Relaxed structures: P4/mmm MnIr(110) on R-3m RbNdO2(10-14)

2 cells of MnIr(110) on 1 of RbNdO2(10-14), with [001] along [1-210]; the film is strained by +1.0% and +0.5% in the plane and −0.8% along its normal. The learned potential PET-MAD placed the film on the substrate, for up to three pairs of terminations. DFT then relaxed up to 6 Å on each side of the interface, with the rest of the substrate held and the rest of the film rigid, and the same atoms of each slab alone.

The interface (12 Ir, 12 Mn, 7 Nd, 14 O and 7 Rb atoms), relaxed in r2SCAN+rVV10:
52
Lattice="3.6339 0 0 0 7.7528 0 0 0 43.2" pbc="T T F"
Rb 0.005 5.156 7.137
O 1.815 7.481 7.363
Nd 3.631 1.206 7.487
O 1.816 2.878 7.679
O 0.001 1.465 9.835
Nd 1.814 3.103 10.064
Rb 1.82 6.901 10.118
O 3.634 4.665 10.345
O 1.817 3.244 12.586
Rb 0 0.94 12.822
Nd 0 4.816 12.822
O 1.817 6.388 13.058
O 0 4.948 15.232
Rb 1.817 2.643 15.468
Nd 1.817 6.519 15.468
O 0 0.338 15.704
O 1.817 6.651 17.878
Nd 0 0.47 18.114
Rb 0 4.346 18.114
O 1.817 2.042 18.35
O 0.001 0.6 20.516
Nd 1.818 2.171 20.766
Rb 1.817 6.035 20.819
O 0.001 3.765 21.075
O 1.818 2.25 23.107
Rb 0.006 7.703 23.354
Nd 0.002 3.726 23.5
O 1.819 5.352 23.874
Mn 1.82 5.559 25.802
Mn 1.82 1.725 26.179
Ir 0.003 3.613 26.439
Ir 0.004 7.553 26.401
Ir 0.003 5.592 28.139
Ir 0.003 1.69 28.218
Mn 1.82 3.666 28.224
Mn 1.82 7.495 28.2
Mn 1.82 1.7 30.121
Ir 0.003 3.646 30.125
Mn 1.82 5.58 30.089
Ir 0.003 7.507 30.129
Ir 0.003 1.701 32.035
Mn 1.82 3.639 32.035
Ir 0.003 5.578 32.035
Mn 1.82 7.516 32.035
Mn 1.82 1.701 33.948
Ir 0.003 3.639 33.948
Mn 1.82 5.578 33.948
Ir 0.003 7.516 33.948
Ir 0.003 1.701 35.862
Mn 1.82 3.639 35.862
Ir 0.003 5.578 35.862
Mn 1.82 7.516 35.862

The slab of R-3m RbNdO2(10-14) alone (7 Nd, 14 O and 7 Rb atoms), relaxed in r2SCAN+rVV10:
28
Lattice="3.6339 0 0 0 7.7528 0 0 0 30.24" pbc="T T F"
Rb 0.005 5.156 6.779
O 1.815 7.481 7.006
Nd 3.631 1.206 7.129
O 1.816 2.878 7.322
O 0.001 1.465 9.478
Nd 1.814 3.103 9.707
Rb 1.82 6.901 9.761
O 3.634 4.665 9.988
O 1.817 3.244 12.229
Rb 0 0.94 12.464
Nd 0 4.816 12.464
O 1.817 6.388 12.7
O 0 4.948 14.875
Rb 1.817 2.643 15.111
Nd 1.817 6.519 15.111
O 0 0.338 15.347
O 1.817 6.651 17.521
Nd 0 0.47 17.757
Rb 0 4.346 17.757
O 1.817 2.042 17.993
O 0.001 0.608 20.18
Nd 1.817 2.137 20.433
Rb 1.819 6.097 20.388
O 0.001 3.763 20.653
O 1.817 2.344 22.795
Nd 0.001 3.985 22.916
O 1.817 5.445 23.102
Rb 0.001 0.057 23.298

The strained slab of P4/mmm MnIr(110) alone (12 Ir and 12 Mn atoms), relaxed in r2SCAN+rVV10:
24
Lattice="3.6339 0 0 0 7.7528 0 0 0 23.04" pbc="T T F"
Mn 1.782 1.168 6.67
Mn 1.782 5.045 6.67
Ir 3.599 3.106 6.8
Ir 3.599 6.983 6.8
Ir 3.599 1.168 8.63
Ir 3.599 5.045 8.63
Mn 1.782 3.107 8.653
Mn 1.782 6.983 8.653
Mn 1.782 1.168 10.555
Ir 3.599 3.106 10.569
Mn 1.782 5.045 10.555
Ir 3.599 6.983 10.569
Ir 3.599 1.168 12.477
Mn 1.782 3.106 12.477
Ir 3.599 5.045 12.477
Mn 1.782 6.983 12.477
Mn 1.782 1.168 14.391
Ir 3.599 3.106 14.391
Mn 1.782 5.045 14.391
Ir 3.599 6.983 14.391
Ir 3.599 1.168 16.304
Mn 1.782 3.106 16.304
Ir 3.599 5.045 16.304
Mn 1.782 6.983 16.304
